Relaxed structures: amorphous SiO2/HfO2 with an oxide layer of 75% Be and 25% Ba

Each slab has the added oxide between SiO2 below and HfO2 above. Learned potentials melted, quenched and relaxed it. DFT then relaxed only its middle, for up to 12 steps.

A slab (Ba2Be6Hf24O104Si24), relaxed in r2SCAN:
160
Lattice="10.5 0 0 0 10.5 0 0 0 28" pbc="T T F"
O 7.506 3.908 5.025
O 5.923 6.235 5.215
O 10.264 2.8 5.302
Si 8.931 3.667 5.811
Si 6.281 4.722 5.786
O 3.517 6.931 5.843
O 1.143 0.468 5.932
O 2.437 2.69 5.939
O 4.933 3.802 5.858
O 5.306 8.948 5.856
O 9.44 5.187 6.121
Si 5.055 7.336 6.08
O 4.754 1.205 6.15
Si 0.943 2.064 6.218
O 1.452 8.335 6.338
Si 3.985 2.627 6.487
O 1.377 5.684 6.663
Si 2.263 7.018 6.847
Si 4.836 10.209 6.815
Si 1.723 9.815 6.917
O 8.547 2.899 7.194
O 3.308 9.922 7.242
O 6.855 5.044 7.275
Si 10.419 5.594 7.342
O 5.298 7.05 7.667
O 0.447 2.175 7.787
O 3.798 2.827 8.091
O 10.167 6.987 8.119
O 5.816 10.239 8.121
Si 6.586 6.3 8.26
O 7.691 7.498 8.325
O 1.031 9.946 8.339
Si 9.658 3 8.372
O 2.628 7.058 8.427
O 10.247 4.505 8.524
O 9.238 0.588 9.189
Si 9.073 7.463 9.266
Si 3.276 3.283 9.534
O 2.337 4.615 9.45
Si 0.001 10.141 9.54
O 6.38 5.604 9.689
Si 2.647 6.185 9.749
Si 5.995 10.359 9.707
O 8.978 2.9 9.846
O 9.756 8.772 9.875
O 6.788 1.262 9.981
Si 8.366 1.442 10.298
O 2.332 2.239 10.331
O 4.456 10.385 10.299
O 4.602 3.649 10.359
O 4.05 6.217 10.543
O 6.757 9.162 10.455
Si 5.246 5.098 10.728
O 8.886 6.655 10.723
O 1.486 6.777 10.691
O 0.833 0.165 10.836
Si 1.766 1.293 11.522
O 8.768 1.153 11.783
Be 1.994 7.556 11.848
Si 4.053 9.989 11.808
Be 6.477 8.817 11.889
O 3.304 8.52 11.99
Ba 0.455 4.738 12.063
O 5.772 4.999 12.197
O 2.978 0.568 12.3
Si 8.499 6.98 12.31
O 6.931 7.439 12.466
O 1.032 2.224 12.629
O 5.47 9.854 12.637
O 9.397 8.152 13.041
Be 5.941 6.166 13.127
Be 8.563 1.266 13.245
O 8.811 5.626 13.163
O 1.987 6.952 13.246
Si 3.299 7.813 13.621
Be 5.826 0.577 13.681
O 4.624 6.94 13.794
O 7.198 1.15 13.94
O 9.678 1.532 14.319
Si 0.639 2.264 14.309
O 4.667 1.171 14.386
O 6.446 5.741 14.574
O 3.287 9.037 14.577
O 0.648 3.83 14.707
Si 9.467 8.511 14.665
Be 5.61 6.96 15.049
O 1.729 1.411 15.094
O 8.49 9.714 15.109
Hf 8.281 5.242 15.187
O 0.457 8.745 15.198
Hf 3.295 0.298 15.517
O 8.005 3.269 15.453
O 8.771 7.28 15.548
Ba 5.141 3.428 15.636
Hf 8.039 1.159 15.855
O 5.899 7.967 16.035
O 9.626 4.874 16.763
O 2.965 3.965 16.89
Hf 7.519 8.544 16.919
Hf 1.143 4.813 16.964
O 7.008 5.108 16.999
O 1.493 6.692 16.953
O 6.847 10.42 16.958
O 4.237 0.943 17.116
Hf 0.903 8.53 17.141
O 2.444 9.688 17.066
O 9.408 1.773 17.401
O 6.806 2.311 17.481
O 9.581 9.275 17.588
Hf 8.336 3.596 17.665
O 1.725 1.87 18.579
O 7.117 7.58 18.557
Hf 2.959 0.338 18.75
Hf 9.867 0.39 18.825
Hf 6.014 0.802 18.751
Hf 3.056 3.434 18.832
Hf 6.39 5.802 18.841
O 1.263 4.5 18.914
O 4.65 4.795 19.181
O 1.087 9.773 19.21
O 8.001 0.008 19.31
O 4.425 2.014 19.278
O 7.917 4.552 19.319
O 4.704 9.859 19.289
O 2.847 0.708 20.942
O 6.348 0.712 20.942
O 9.848 0.707 20.943
O 2.846 5.956 20.926
O 6.344 5.96 20.925
O 9.85 5.956 20.929
O 2.847 3.426 21.127
O 6.349 3.431 21.129
O 9.851 3.426 21.125
O 2.846 8.681 21.133
O 6.349 8.685 21.137
O 9.847 8.681 21.133
Hf 1.099 4.543 21.408
Hf 4.597 4.542 21.408
Hf 8.101 4.543 21.406
Hf 1.097 9.795 21.425
Hf 4.597 9.795 21.424
Hf 8.099 9.796 21.427
Hf 2.848 1.958 22.524
Hf 6.349 1.96 22.524
Hf 9.85 1.961 22.524
Hf 2.846 7.202 22.515
Hf 6.347 7.203 22.515
Hf 9.847 7.204 22.517
O 1.101 0.661 22.901
O 4.599 0.661 22.9
O 8.099 0.663 22.901
O 1.098 3.105 22.943
O 4.597 3.104 22.94
O 8.101 3.106 22.939
O 1.101 5.907 22.885
O 4.596 5.906 22.883
O 8.096 5.908 22.879
O 1.095 8.348 22.946
O 4.596 8.347 22.945
O 8.098 8.349 22.948

A slab (Ba2Be6Hf24O104Si24), relaxed in r2SCAN:
160
Lattice="10.5 0 0 0 10.5 0 0 0 28" pbc="T T F"
O 0.204 5.249 5.168
O 2.096 7.242 5.301
O 9.776 2.42 5.423
O 10 7.893 5.523
O 7.37 8.236 5.506
O 7.091 1.838 5.568
O 4.869 7.239 5.637
O 8.949 10.359 5.632
Si 0.604 6.722 5.788
Si 10.411 3.842 6.005
Si 8.625 1.405 6.054
Si 3.409 7.758 6.146
Si 8.78 8.806 6.105
O 4.255 3.054 6.173
O 3.461 9.398 6.17
Si 6.324 7.329 6.359
Si 5.748 2.313 6.456
O 7.015 5.874 6.548
O 1.421 3.504 6.588
O 9.135 4.276 6.917
O 5.224 0.851 6.977
Si 2.862 2.906 7.094
Si 3.783 0.12 7.201
O 2.651 1.291 7.164
O 6.499 3.457 7.328
Si 7.624 4.631 7.372
O 0.657 6.54 7.406
O 3.221 7.095 7.624
O 8.755 1.414 7.698
O 6.136 8.044 7.822
O 8.639 8.682 7.753
Si 1.826 6.92 8.447
O 3.176 3.6 8.553
Si 7.291 8.768 8.712
O 3.758 9.966 8.662
O 7.843 4.937 8.935
O 7.026 10.352 8.96
Si 8.177 0.979 9.134
O 1.817 8.268 9.388
O 1.88 5.726 9.51
O 1.367 0.312 9.72
Si 2.556 9.719 9.71
O 7.713 2.312 9.841
Si 2.538 4.286 9.87
O 9.272 0.19 10.009
Si 7.615 3.909 10.205
O 7.359 8.022 10.168
O 5.986 4.01 10.398
O 1.383 3.439 10.577
Si 0.145 0.19 10.811
O 3.601 4.704 11.023
O 5.419 6.511 11.233
O 3.224 9.732 11.185
Si 5.175 4.905 11.409
O 8.456 4.216 11.48
Si 6.672 7.521 11.577
O 0.352 9.365 11.669
O 0.143 1.491 11.794
O 2.777 1.808 11.964
Si 1.348 2.58 11.963
Ba 2.378 7.158 12.012
Si 3.434 0.396 12.402
O 6.015 8.74 12.382
O 5.03 0.6 12.579
O 7.661 6.696 12.555
O 10.348 6.905 12.627
Be 10.156 8.45 12.588
O 5.46 4.456 12.93
O 0.956 3.442 13.249
Si 5.934 10.015 13.415
Ba 8.58 2.787 13.473
Si 8.965 6.87 13.52
O 7.387 0.124 13.663
O 9.047 8.543 13.683
O 2.774 10.297 13.701
O 3.112 4.839 14.046
Be 1.611 4.444 14.169
O 3.08 7.851 14.301
Be 8.518 9.837 14.32
Si 4.678 4.462 14.354
Be 3.607 9.273 14.449
O 5.138 9.56 14.778
O 8.983 6.036 14.886
O 4.902 3.104 15.127
O 1.094 5.52 15.127
O 5.021 5.82 15.212
O 9.236 10.474 15.452
Hf 2.852 6.468 15.621
O 7.649 2.423 15.778
Be 8.373 1.098 16.202
Hf 10.218 6.125 16.578
Hf 5.857 2.356 16.75
O 1.64 0.322 16.817
O 1.434 7.45 16.787
O 4.482 0.817 16.973
O 4.048 7.796 17.028
O 6.654 7.815 16.971
O 9.467 7.99 16.965
O 7.054 0.509 17.1
Hf 10.394 9.891 17.132
O 6.353 4.364 17.15
Hf 5.425 6.168 17.192
O 0.401 4.16 17.323
Hf 5.308 9.522 17.326
O 9.627 1.281 17.401
O 3.45 5.431 17.393
Be 10.289 2.717 18.016
O 3.493 2.839 18.09
O 8.795 5.865 18.094
Hf 2.788 0.944 18.251
Hf 2.1 4.218 18.469
Hf 8.007 7.879 18.466
Hf 2.413 7.932 18.552
O 3.664 9.612 18.632
Hf 7.609 4.35 18.713
O 8.934 9.662 18.669
Hf 8.078 0.986 18.834
O 8.912 2.897 18.825
O 6.441 2.455 18.903
O 1.061 9.35 18.902
O 1.093 2.4 18.956
O 1.435 6.124 19.046
O 6.39 6.136 19.021
O 6.407 9.42 19.01
O 4.62 0.801 20.6
O 9.871 0.802 20.599
O 4.62 4.301 20.601
O 9.871 4.3 20.596
O 4.62 7.8 20.597
O 9.87 7.807 20.598
O 1.899 0.805 20.793
O 7.149 0.799 20.798
O 1.899 4.304 20.795
O 7.147 4.298 20.795
O 1.898 7.806 20.79
O 7.148 7.802 20.796
Hf 6.033 2.548 21.084
Hf 0.785 2.554 21.081
Hf 6.034 6.05 21.083
Hf 0.784 6.056 21.078
Hf 0.781 9.556 21.079
Hf 6.034 9.551 21.084
Hf 3.368 0.802 22.184
Hf 8.621 0.8 22.186
Hf 3.37 4.303 22.186
Hf 8.621 4.299 22.182
Hf 3.368 7.804 22.181
Hf 8.62 7.803 22.184
O 2.223 2.555 22.61
O 4.665 2.551 22.558
O 7.474 2.551 22.611
O 9.916 2.554 22.554
O 7.476 6.05 22.606
O 2.224 6.056 22.605
O 4.666 6.055 22.557
O 9.917 6.055 22.551
O 2.217 9.555 22.609
O 4.659 9.551 22.552
O 7.469 9.551 22.617
O 9.912 9.556 22.554

A slab (Ba2Be6Hf24O104Si24), relaxed in r2SCAN:
160
Lattice="10.5 0 0 0 10.5 0 0 0 28" pbc="T T F"
O 7.592 0.254 5.212
O 5.003 0.852 5.203
O 8.409 8.034 5.218
O 10.147 10.115 5.438
O 2.281 0.068 5.489
O 7.334 5.437 5.59
O 4.732 4.597 5.652
Si 8.635 9.6 5.74
O 6.743 2.852 5.758
Si 6.46 1.243 5.873
O 2.041 4.934 5.926
Si 3.574 0.929 6.001
O 3.147 2.494 5.956
O 9.927 5.965 6.023
Si 8.407 6.592 6.048
Si 6.264 4.363 6.208
Si 3.355 4.049 6.341
Si 0.918 10.482 6.387
Si 0.693 5.272 6.794
O 0.814 1.424 7.109
O 8.428 9.501 7.349
O 3.861 0.274 7.477
O 6.341 0.931 7.465
O 0.218 3.897 7.458
O 7.872 6.981 7.54
O 0.94 9.397 7.591
O 5.873 8.886 7.656
O 6.105 4.55 7.839
O 3.555 4.084 7.966
O 1.153 6.205 8.021
Si 7.405 8.448 8.045
Si 5.293 10.36 8.117
Si 0.314 2.493 8.2
O 9.287 2.164 8.593
Si 4.897 4.13 8.88
Si 1.099 9.508 9.243
Si 0.804 6.565 9.53
O 9.67 6.474 9.558
O 7.71 8.467 9.602
O 2.335 10.493 9.634
O 1.083 2.555 9.689
O 5.305 2.805 9.687
O 5.29 10.265 9.734
O 1.448 8.019 9.778
Ba 8.022 0.807 9.869
O 4.797 5.324 9.975
O 10.336 9.88 10.212
Si 8.426 7.162 10.293
O 5.045 7.768 10.458
O 7.235 6.134 10.597
O 1.417 5.684 10.713
Si 5.626 6.325 10.922
Si 5.023 9.262 11.049
Si 2.821 0.436 11.129
Si 0.632 2.34 11.269
Si 5.207 2.559 11.327
O 4.047 1.43 11.36
O 9.09 7.926 11.533
O 9.581 2.05 11.596
Be 10.088 9.192 11.59
O 3.51 9.53 11.693
O 6.695 2.101 11.794
O 1.532 1.07 11.862
O 6.163 9.462 12.13
O 1.097 3.623 12.16
O 4.707 3.784 12.169
Si 1.382 5.202 12.264
O 5.593 6.318 12.547
Be 9.79 7.424 12.806
O 2.753 5.452 13.077
O 0.26 6.136 13.062
O 0.013 8.906 13.081
Hf 8.205 2.062 13.206
Be 3.852 4.353 13.241
O 8.275 0.076 13.385
Be 6.899 9.839 13.38
O 8.666 7.099 13.942
O 9.588 3.17 14.122
Hf 6.594 6.88 14.154
Ba 2.489 8.058 14.157
O 4.683 0.136 14.571
O 6.806 2.324 14.588
O 3.967 3.625 14.645
Be 10.017 6.376 14.559
O 6.969 8.927 14.673
Hf 9.241 9.181 14.823
O 4.978 7.385 15.312
Hf 5.166 1.798 15.438
O 0.165 7.614 15.41
O 1.375 3.747 15.502
Si 10.209 3.749 15.463
O 6.6 5.477 15.493
O 9.972 0.259 15.701
O 9.792 5.316 15.655
Si 2.946 3.806 15.893
Hf 5.269 9.362 16.078
O 3.387 9.079 16.646
O 3.363 2.416 16.699
O 9.619 2.948 16.745
O 3.383 5.167 16.745
O 5.88 0.601 16.841
O 8.755 8.531 16.765
Hf 5.678 6.154 17.062
Hf 9.986 6.8 17.252
Hf 10.071 0.984 17.522
O 6.106 8.134 17.645
O 7.829 6.057 17.748
O 1.27 0.07 17.991
O 0.434 5.075 18.044
O 1.243 7.451 18.017
Be 10.147 3.698 18.133
Hf 2.548 8.99 18.413
O 0.653 2.487 18.473
O 5.993 4.684 18.503
Hf 7.847 8.831 18.511
Hf 2.542 1.873 18.573
Hf 2.34 5.581 18.563
O 8.821 0.09 18.811
Si 7.524 4.974 18.921
O 3.615 0.201 19.047
O 3.201 3.756 19.046
O 8.747 3.913 19.029
O 3.631 7.147 18.951
O 9.16 7.495 19.1
O 2.377 1.965 20.659
O 7.626 1.969 20.67
O 2.375 5.469 20.663
O 7.622 5.471 20.676
O 2.373 8.96 20.659
O 7.62 8.964 20.672
O 4.906 1.964 20.86
O 10.153 1.966 20.864
O 4.905 5.465 20.857
O 10.151 5.466 20.864
O 4.902 8.962 20.865
O 10.149 8.962 20.868
Hf 3.793 0.213 21.142
Hf 3.791 3.714 21.142
Hf 3.788 7.213 21.145
Hf 9.041 0.214 21.154
Hf 9.039 3.715 21.157
Hf 9.035 7.214 21.158
Hf 1.131 1.962 22.247
Hf 1.126 5.463 22.25
Hf 1.129 8.96 22.249
Hf 6.376 1.963 22.254
Hf 6.37 5.463 22.257
Hf 6.374 8.962 22.257
O 2.424 0.211 22.613
O 7.671 0.216 22.625
O 2.424 3.71 22.616
O 7.67 3.711 22.631
O 2.424 7.216 22.623
O 7.671 7.218 22.636
O 5.229 0.215 22.676
O 10.484 0.214 22.676
O 5.228 3.716 22.673
O 10.483 3.716 22.678
O 5.227 7.21 22.676
O 10.482 7.211 22.68

A slab (Ba2Be6Hf24O104Si24), relaxed in r2SCAN:
160
Lattice="10.5 0 0 0 10.5 0 0 0 28" pbc="T T F"
O 1.678 7.81 5.099
O 2.26 10.498 5.332
O 1.025 2.388 5.542
O 1.518 5.007 5.597
O 9.948 6.637 5.564
O 4.038 8.484 5.751
O 7.526 5.428 5.87
Si 1.042 6.544 5.881
Si 2.509 8.99 5.857
Si 2.102 1.363 6.207
O 3.497 2.172 6.197
O 5.216 6.1 6.232
O 5.747 3.474 6.272
Si 0.705 3.779 6.317
O 9.637 4.157 6.29
O 5.687 0.768 6.357
Si 9.001 5.64 6.419
Si 6.244 4.941 6.718
Si 4.978 2.168 6.812
Si 4.938 7.596 6.76
O 6.199 8.6 7.032
O 2.074 9.091 7.41
O 1.365 6.654 7.48
Si 6.011 10.142 7.498
O 1.629 1.094 7.756
O 0.963 3.523 7.919
O 8.922 6.267 7.911
O 4.189 7.248 8.128
O 7.383 0.137 8.166
O 9.574 1.588 8.215
O 6.573 4.87 8.325
Si 1.471 7.997 8.405
O 4.911 2.234 8.455
O 4.709 10.22 8.524
Si 0.591 2.062 8.559
O 3.701 4.731 8.647
O 10.448 8.305 8.832
Si 8.236 1.189 9.034
O 7.424 2.553 9.049
Si 3.564 6.268 9.227
Si 9.349 7.152 9.186
Si 4.276 3.417 9.465
Si 6.994 3.965 9.614
O 2.231 7.14 9.624
O 8.119 7.9 9.916
O 2.446 9.793 10.026
Si 4.02 9.983 10.015
O 0.795 1.821 10.122
O 10.063 6.21 10.281
O 3.009 3.149 10.448
O 5.582 3.772 10.418
O 8.65 0.796 10.552
O 8.182 4.452 10.625
O 4.43 6.163 10.573
O 4.704 8.714 10.81
O 4.47 0.78 10.95
Si 1.551 2.874 11.07
O 0.481 4.063 11.23
Si 9.645 4.997 11.252
Si 7.75 8.12 11.5
Si 4.909 7.329 11.579
O 7.144 9.606 11.661
O 6.535 7.073 11.812
Si 7.819 0.538 11.935
Ba 0.806 9.555 11.882
O 6.647 1.646 12.176
Si 5.117 1.078 12.404
O 1.749 2.076 12.451
O 8.965 7.939 12.508
O 9.3 5.38 12.755
O 4.299 6.948 12.989
O 4.312 2.371 13.128
O 8.822 0.566 13.161
Ba 6.669 4.926 13.435
O 5.102 10.351 13.403
Be 9.489 6.785 13.567
Si 2.813 2.038 13.675
O 0.391 7.575 14.093
O 2.776 0.516 14.275
Be 9.307 10.495 14.434
Be 4.17 7.141 14.469
Be 4.068 10.041 14.485
O 0.333 10.499 14.599
O 2.139 2.816 14.919
O 8.647 6.333 14.986
O 3.739 8.499 14.999
O 4.699 5.987 15.409
Hf 0.24 8.64 15.617
O 8.873 9.609 15.69
Hf 1.427 1.179 15.895
O 4.558 10.485 16.082
O 6.956 4.458 16.295
Be 4.112 9.017 16.349
O 1.697 9.794 16.696
O 7.174 1.784 16.792
Hf 8.507 5.871 16.815
Be 7.664 3.248 16.942
O 10.138 1.393 16.98
Hf 5.273 5.354 17.094
O 10.197 7.225 17.065
O 6.751 6.915 17.201
Hf 8.31 0.139 17.384
Hf 5.281 1.203 17.386
O 2.945 1.619 17.405
O 4.953 3.29 17.737
O 8.923 3.844 17.654
O 3.259 5.205 17.784
O 3.871 8.513 17.785
O 6.473 9.875 17.834
O 1.211 3.491 18.396
O 8.666 8.967 18.54
Hf 2.678 10.241 18.492
Hf 10.078 2.468 18.704
Hf 3.079 3.368 18.652
Hf 2.979 6.98 18.753
Hf 6.82 8.063 18.826
Hf 10.243 7.769 19.003
O 1.572 8.572 18.989
O 4.526 0.655 19.14
O 8.545 1.127 19.139
O 4.991 6.494 19.126
O 8.402 6.546 19.127
O 1.199 0.865 19.217
O 1.192 6.16 19.238
O 3.082 4.519 20.77
O 6.585 4.519 20.771
O 10.085 4.52 20.773
O 3.084 9.769 20.759
O 6.582 9.771 20.759
O 10.085 9.774 20.757
O 3.083 1.795 20.953
O 6.584 1.796 20.957
O 10.084 1.8 20.955
O 3.084 7.043 20.964
O 6.585 7.043 20.963
O 10.085 7.046 20.953
Hf 1.333 0.68 21.241
Hf 4.832 0.679 21.239
Hf 8.334 0.682 21.24
Hf 1.333 5.928 21.254
Hf 4.834 5.929 21.255
Hf 8.335 5.928 21.255
Hf 3.084 3.261 22.349
Hf 3.084 8.517 22.346
Hf 6.585 8.518 22.345
Hf 10.085 8.516 22.34
Hf 6.584 3.261 22.351
Hf 10.084 3.262 22.353
O 1.335 4.554 22.726
O 4.833 4.554 22.724
O 8.333 4.554 22.727
O 1.333 9.807 22.711
O 4.832 9.808 22.712
O 8.331 9.807 22.709
O 1.334 2.112 22.771
O 4.832 2.112 22.769
O 8.334 2.112 22.773
O 1.329 7.367 22.775
O 4.835 7.367 22.778
O 8.338 7.368 22.775

A slab (Ba2Be6Hf24O104Si24), relaxed in r2SCAN:
160
Lattice="10.5 0 0 0 10.5 0 0 0 28" pbc="T T F"
O 0.426 2.668 5.034
O 5.72 2.302 5.099
O 3.056 2.138 5.157
O 8.345 2.953 5.187
O 6.562 4.777 5.665
Si 6.883 3.196 5.795
Si 4.426 1.811 5.948
Si 9.728 3.36 5.895
Si 1.737 2.535 5.99
O 10.031 4.957 6.02
O 4.343 6.039 5.989
O 3.531 8.483 6.068
O 1.696 6.511 6.168
O 4.562 0.267 6.324
Si 3.181 6.99 6.57
Si 5.746 5.693 6.714
O 1.871 3.975 6.759
Si 0.891 5.282 6.86
O 1.403 1.349 7.066
O 6.633 6.939 7.202
Si 4.098 9.515 7.191
O 4.299 2.592 7.371
O 6.863 2.815 7.389
O 9.836 2.84 7.449
O 9.449 0.381 7.924
Si 0.095 1.511 8.022
O 5.412 4.876 8.075
O 5.341 8.984 8.08
Si 5.512 3.273 8.19
O 3.284 7.019 8.204
O 7.892 8.933 8.252
O 2.936 9.624 8.342
O 0.522 5.616 8.399
Si 6.588 8.017 8.406
Si 9.016 9.753 9.047
Si 3.141 8.291 9.288
O 0.675 1.469 9.513
O 8.505 5.736 9.602
O 10.233 8.841 9.573
O 5.498 2.763 9.708
Si 10.113 5.434 9.742
O 6.387 7.285 9.798
O 1.973 7.878 10.256
O 10.361 3.978 10.393
O 4.207 8.852 10.413
O 2.928 2.583 10.524
O 8.309 10.231 10.492
Si 7.469 6.437 10.664
Si 1.67 1.557 10.776
Si 0.487 8.034 10.801
Si 4.484 2.434 10.939
O 0.033 6.495 10.861
O 2.308 0.117 11.149
O 4.755 0.873 11.347
O 8.2 7.669 11.515
Si 3.799 10.023 11.457
O 6.699 5.404 11.564
Si 7.97 9.244 11.783
O 0.747 2.095 11.982
Si 10.477 3.558 11.975
O 5.017 3.324 12.17
O 0.388 8.672 12.247
O 6.443 9.53 12.217
Be 5.802 4.631 12.451
Ba 7.419 1.849 12.561
O 9.086 3.474 12.706
O 1.022 4.581 12.691
O 3.91 9.42 12.954
O 8.734 9.819 13.115
Be 10.064 9.056 13.41
Hf 5.599 9.206 13.948
O 5.856 4.87 13.988
Si 1.346 4.716 14.25
O 2.94 4.95 14.417
O 6.574 7.564 14.67
Be 6.11 6.101 14.826
O 6.733 0.121 14.932
O 1.123 3.254 14.971
O 0.476 5.825 14.991
O 10.028 8.917 14.973
O 9.776 1.315 15.056
Hf 4.44 4.143 15.288
O 1.929 0.822 15.501
O 5.008 2.256 15.55
O 4.357 9.902 15.486
Si 0.664 1.898 15.644
Hf 8.645 10.331 15.692
Be 7.67 7.554 15.824
Be 9.913 5.641 15.987
O 5.309 5.801 16.134
O 8.459 6.263 16.105
Be 0.522 9.137 16.087
Si 2.874 10.163 16.122
O 2 8.848 16.379
Hf 5.556 0.834 16.663
O 7.69 8.761 16.816
O 0.406 2.137 17.235
O 10.264 9.977 17.156
O 7.491 1.006 17.315
O 3.726 4.09 17.3
O 10.192 4.984 17.419
O 3.592 0.171 17.558
O 7.114 3.888 17.65
Hf 8.204 5.547 18.025
Hf 4.791 5.783 18.052
O 3.582 7.33 18.342
O 6.499 6.741 18.409
O 5.326 1.875 18.574
Hf 0.194 0.48 18.811
Hf 0.255 3.495 18.816
Ba 0.891 7.086 18.816
Hf 7.359 2.445 18.88
Hf 7.543 8.562 18.869
Hf 3.588 2.958 18.997
O 8.919 7.164 18.989
Hf 3.709 9.145 18.969
O 1.807 1.941 19.198
O 9.339 1.921 19.179
O 5.616 9.535 19.335
O 1.941 4.535 19.419
O 1.818 9.677 19.436
O 8.954 4.365 19.514
O 5.103 4.452 19.502
O 8.996 9.844 19.471
O 0.202 3.19 21.088
O 3.704 3.19 21.084
O 7.212 3.188 21.088
O 0.202 8.441 21.077
O 3.703 8.442 21.078
O 7.207 8.437 21.08
O 0.202 0.468 21.271
O 3.706 0.468 21.274
O 7.205 0.465 21.269
O 0.2 5.715 21.279
O 3.702 5.714 21.281
O 7.205 5.714 21.28
Hf 1.95 4.601 21.57
Hf 5.453 4.602 21.572
Hf 8.952 4.597 21.575
Hf 8.953 9.848 21.557
Hf 1.952 9.854 21.558
Hf 5.454 9.851 21.561
Hf 0.202 1.933 22.667
Hf 3.705 1.937 22.666
Hf 7.206 1.93 22.667
Hf 0.201 7.189 22.663
Hf 3.7 7.19 22.664
Hf 7.203 7.187 22.666
O 1.954 3.228 23.041
O 5.452 3.228 23.041
O 8.954 3.225 23.049
O 1.949 8.481 23.03
O 5.449 8.482 23.036
O 8.953 8.48 23.036
O 1.953 0.786 23.086
O 5.457 0.786 23.09
O 8.951 0.781 23.087
O 1.95 6.04 23.094
O 5.452 6.042 23.093
O 8.95 6.038 23.097

A slab (Ba2Be6Hf24O104Si24), relaxed in r2SCAN:
160
Lattice="10.5 0 0 0 10.5 0 0 0 28" pbc="T T F"
O 8.34 2.939 5.077
O 9.342 5.638 5.316
O 2.795 9.296 5.507
O 0.24 7.899 5.64
O 4.373 0.968 5.665
O 0.444 3.66 5.675
Si 9.357 4.074 5.763
O 2.63 5.498 5.781
O 7.881 7.636 6.037
O 5.598 9.187 6.087
O 5.832 3.13 6.205
Si 9.432 7.019 6.184
Si 4.148 9.952 6.212
O 2.979 3.093 6.281
Si 1.805 4.212 6.406
O 5.072 6.774 6.374
Si 1.552 8.604 6.38
Si 4.413 2.364 6.513
Si 7.42 2.819 6.485
Si 6.339 7.835 6.651
Si 3.541 6.37 6.829
O 8.438 3.956 7.161
O 2.469 7.542 7.244
O 0.802 9.751 7.243
O 7.462 1.465 7.418
O 9.897 6.681 7.724
O 3.784 10.035 7.805
O 1.189 4.68 7.863
O 4.423 2.023 8.101
O 3.766 5.393 8.104
O 6.7 7.83 8.229
Si 0.62 0.262 8.482
O 9.77 1.144 8.469
O 1.883 1.278 8.483
Si 3.447 0.871 8.666
Si 0.252 5.694 8.724
Si 8.202 1.289 8.873
O 1.608 6.345 9.549
Si 3.239 6.005 9.553
O 7.733 0.003 9.72
O 4.409 7.165 9.663
Si 5.999 7.491 9.665
O 7.821 2.584 9.776
O 9.641 5.325 9.837
O 0.694 9.786 9.794
O 3.8 0.593 10.219
O 7.125 6.449 10.227
O 6.01 8.798 10.567
O 3.555 5.065 10.801
Si 8.483 5.857 10.861
O 5.56 3.322 10.984
Si 7.146 3.117 11.141
Si 7.117 9.821 11.058
Si 0.563 10.137 11.362
O 9.995 0.819 11.5
O 2.968 2.732 11.484
Si 3.196 1.146 11.613
O 7.917 4.527 11.598
Si 4.154 3.866 11.685
O 1.947 0.201 11.988
O 6.362 0.345 12.029
O 9.184 6.727 12.024
O 8.215 9.079 11.954
O 0.228 8.878 12.353
O 7.677 2.413 12.485
Si 9.276 8.176 12.755
O 4.109 1.067 12.947
Hf 9.464 1.607 13.225
Be 8.054 3.919 13.237
O 4.438 4.178 13.22
Si 5.406 0.142 13.317
O 4.805 9.155 13.314
O 5.544 6.605 13.389
O 9.471 3.577 13.791
Be 5.577 5.152 13.905
O 6.982 4.414 14.142
Si 4.763 7.749 14.139
O 8.475 0.429 14.331
O 3.166 7.363 14.406
O 9.229 8.151 14.352
O 0.605 1.595 14.463
O 5.876 0.752 14.723
O 1.732 4.326 14.776
Ba 1.253 9.545 15.101
Ba 3.831 2.523 15.253
Hf 0.151 3.353 15.417
Be 6.583 4.115 15.556
Hf 2.461 5.942 15.63
O 5.406 8.15 15.584
O 5.266 5.004 15.659
Be 8.821 8.352 15.846
Hf 7.518 0.904 16.003
O 0.783 6.728 16.23
O 6.905 2.869 16.471
O 9.398 4.67 16.493
Be 9.855 6.158 16.521
O 9.271 2.074 16.589
O 9.025 9.736 16.605
O 8.7 7.147 16.812
O 3.397 10.188 16.826
O 3.25 4.438 16.962
O 3.413 7.054 17.195
Hf 5.024 9 17.297
O 6.453 10.337 17.327
O 0.942 3.079 17.403
O 0.815 0.592 17.646
Hf 4.979 5.625 17.567
Be 10.463 1.91 17.684
Hf 8.382 3.634 17.934
O 6.82 4.952 18.034
O 5.957 7.374 18.187
Hf 9.699 10.107 18.425
Hf 2.518 0.029 18.597
Hf 7.849 6.811 18.647
Hf 2.342 3.808 18.665
O 0.98 8.879 18.661
O 1.268 5.474 18.816
Hf 2.095 7.212 18.77
O 9.333 1.716 18.967
O 3.258 1.845 18.986
O 9.029 5.218 19.111
O 3.695 8.837 19.099
O 3.912 5.184 19.212
O 8.86 8.523 19.184
O 2.502 3.482 20.785
O 7.754 3.481 20.775
O 2.504 6.98 20.787
O 7.755 6.981 20.775
O 2.502 10.483 20.786
O 7.753 10.482 20.776
O 5.028 3.477 20.981
O 10.281 3.478 20.976
O 5.029 6.976 20.979
O 10.282 6.979 20.974
O 5.028 10.477 20.981
O 10.28 10.477 20.977
Hf 3.915 1.728 21.273
Hf 9.168 1.728 21.261
Hf 3.915 5.227 21.272
Hf 9.167 5.228 21.26
Hf 3.917 8.727 21.271
Hf 9.168 8.727 21.26
Hf 1.25 3.477 22.368
Hf 6.505 3.476 22.362
Hf 1.25 6.977 22.368
Hf 6.504 6.976 22.362
Hf 1.251 10.476 22.369
Hf 6.504 10.476 22.363
O 2.545 1.73 22.745
O 7.798 1.73 22.733
O 2.545 5.227 22.744
O 7.797 5.229 22.731
O 2.545 8.729 22.742
O 7.797 8.729 22.73
O 0.104 1.727 22.788
O 5.358 1.726 22.794
O 0.103 5.228 22.79
O 5.357 5.227 22.793
O 0.103 8.726 22.79
O 5.357 8.726 22.793
